Relaxed structures: P-3m1 CaMg2As2(0001) on Fm-3m Cs2ZrCl6(111)

3 cells of CaMg2As2(0001) on 1 of Cs2ZrCl6(111), with [01-10] along [10-1]; the film is strained by −2.9% and −2.9% in the plane and +1.6% along its normal. The learned potential PET-MAD placed the film on the substrate, for up to three pairs of terminations. DFT then relaxed up to 6 Å on each side of the interface, with the rest of the substrate held and the rest of the film rigid, and the same atoms of each slab alone.

The interface (18 As, 9 Ca, 24 Cl, 8 Cs, 18 Mg and 4 Zr atoms), relaxed in r2SCAN+rVV10:
81
Lattice="7.2954 0 0 -3.6477 6.318 0 0 0 57.6" pbc="T T F"
Cl 1.757 1.02 7.287
Cl 5.531 1.021 7.289
Cs 0.005 4.214 7.337
Cl 3.645 4.29 7.283
Zr -0.002 0.004 8.679
Cl -0.002 2.005 10.146
Cl -1.916 5.317 10.141
Cl 1.91 5.316 10.141
Cs 3.65 2.111 10.246
Cs 0 0 13.229
Cl 3.648 0.086 13.289
Cl 1.898 3.116 13.289
Cl 5.397 3.116 13.289
Zr 3.648 2.106 14.718
Cl 1.898 1.096 16.147
Cl 5.397 1.096 16.147
Cl 3.648 4.127 16.147
Cs 0 4.212 16.207
Cs 3.648 2.106 19.186
Cl 0 2.192 19.246
Cl -1.75 5.222 19.246
Cl 1.75 5.222 19.246
Zr 0 4.212 20.675
Cl -1.75 3.202 22.103
Cl 1.75 3.202 22.103
Cl 0 6.232 22.103
Cs 0 0 22.164
Cs 0.011 4.191 25.11
Cl 1.768 0.906 25.2
Cl 5.622 1.034 25.203
Cl 3.584 4.305 25.198
Zr 3.66 6.289 26.68
Cs 3.658 2.078 27.747
Cl 0.157 2.006 28.132
Cl -1.943 5.142 28.125
Cl 1.82 5.394 28.126
Mg 1.121 2.042 30.8
Mg -2.369 4.268 30.803
Mg 1.301 6.179 30.796
As 3.664 2.054 31.345
As 0.017 4.161 31.677
As 3.663 6.266 31.732
Ca 6.071 2.058 33.416
Ca 2.454 4.134 33.416
Ca -1.183 6.281 33.417
As 1.232 2.05 35.24
As 4.877 4.155 35.241
As 1.23 6.264 35.24
Mg 3.662 2.049 36.087
Mg 0.014 4.155 36.087
Mg 3.662 6.261 36.087
Mg 1.229 2.048 37.981
Mg 4.876 4.154 37.981
Mg 1.229 6.26 37.981
As 3.661 2.049 38.831
As 0.013 4.155 38.831
As 3.661 6.261 38.831
Ca 6.093 2.049 40.642
Ca 2.445 4.155 40.642
Ca -1.203 6.261 40.642
As 1.23 2.049 42.452
As 4.878 4.155 42.452
As 1.23 6.261 42.452
Mg 3.662 2.049 43.302
Mg 0.014 4.155 43.302
Mg 3.662 6.261 43.302
Mg 1.229 2.048 45.196
Mg 4.876 4.154 45.196
Mg 1.229 6.26 45.196
As 3.661 2.048 46.047
As 0.013 4.154 46.047
As 3.661 6.26 46.047
Ca 6.094 2.051 47.83
Ca 2.446 4.157 47.83
Ca -1.202 6.263 47.83
As 1.226 2.049 49.684
As 4.874 4.155 49.684
As 1.226 6.261 49.684
Mg 3.657 2.05 50.382
Mg 0.009 4.156 50.382
Mg 3.657 6.262 50.382

The strained slab of P-3m1 CaMg2As2(0001) alone (18 As, 9 Ca and 18 Mg atoms), relaxed in r2SCAN+rVV10:
45
Lattice="7.2954 0 0 -3.6477 6.318 0 0 0 33.6" pbc="T T F"
Mg 1.232 2.048 7.061
Mg 4.879 4.154 7.061
Mg 1.232 6.26 7.061
As 3.665 2.047 7.757
As 0.017 4.153 7.757
As 3.665 6.259 7.757
Ca 6.097 2.046 9.612
Ca 2.449 4.152 9.612
Ca -1.199 6.258 9.612
As 1.233 2.046 11.395
As 4.881 4.152 11.395
As 1.233 6.258 11.395
Mg 3.665 2.047 12.245
Mg 0.017 4.153 12.245
Mg 3.665 6.259 12.245
Mg 1.232 2.047 14.139
Mg 4.88 4.153 14.139
Mg 1.232 6.259 14.139
As 3.664 2.047 14.989
As 0.017 4.153 14.989
As 3.664 6.259 14.989
Ca 6.096 2.048 16.8
Ca 2.448 4.154 16.8
Ca -1.2 6.26 16.8
As 1.233 2.048 18.61
As 4.881 4.154 18.61
As 1.234 6.26 18.61
Mg 3.665 2.047 19.46
Mg 0.017 4.153 19.46
Mg 3.665 6.259 19.46
Mg 1.232 2.047 21.354
Mg 4.88 4.153 21.354
Mg 1.232 6.259 21.354
As 3.664 2.047 22.205
As 0.017 4.153 22.205
As 3.664 6.259 22.205
Ca 6.097 2.05 23.988
Ca 2.449 4.156 23.988
Ca -1.198 6.262 23.988
As 1.229 2.048 25.842
As 4.877 4.154 25.842
As 1.229 6.26 25.842
Mg 3.66 2.048 26.539
Mg 0.012 4.154 26.539
Mg 3.66 6.26 26.539
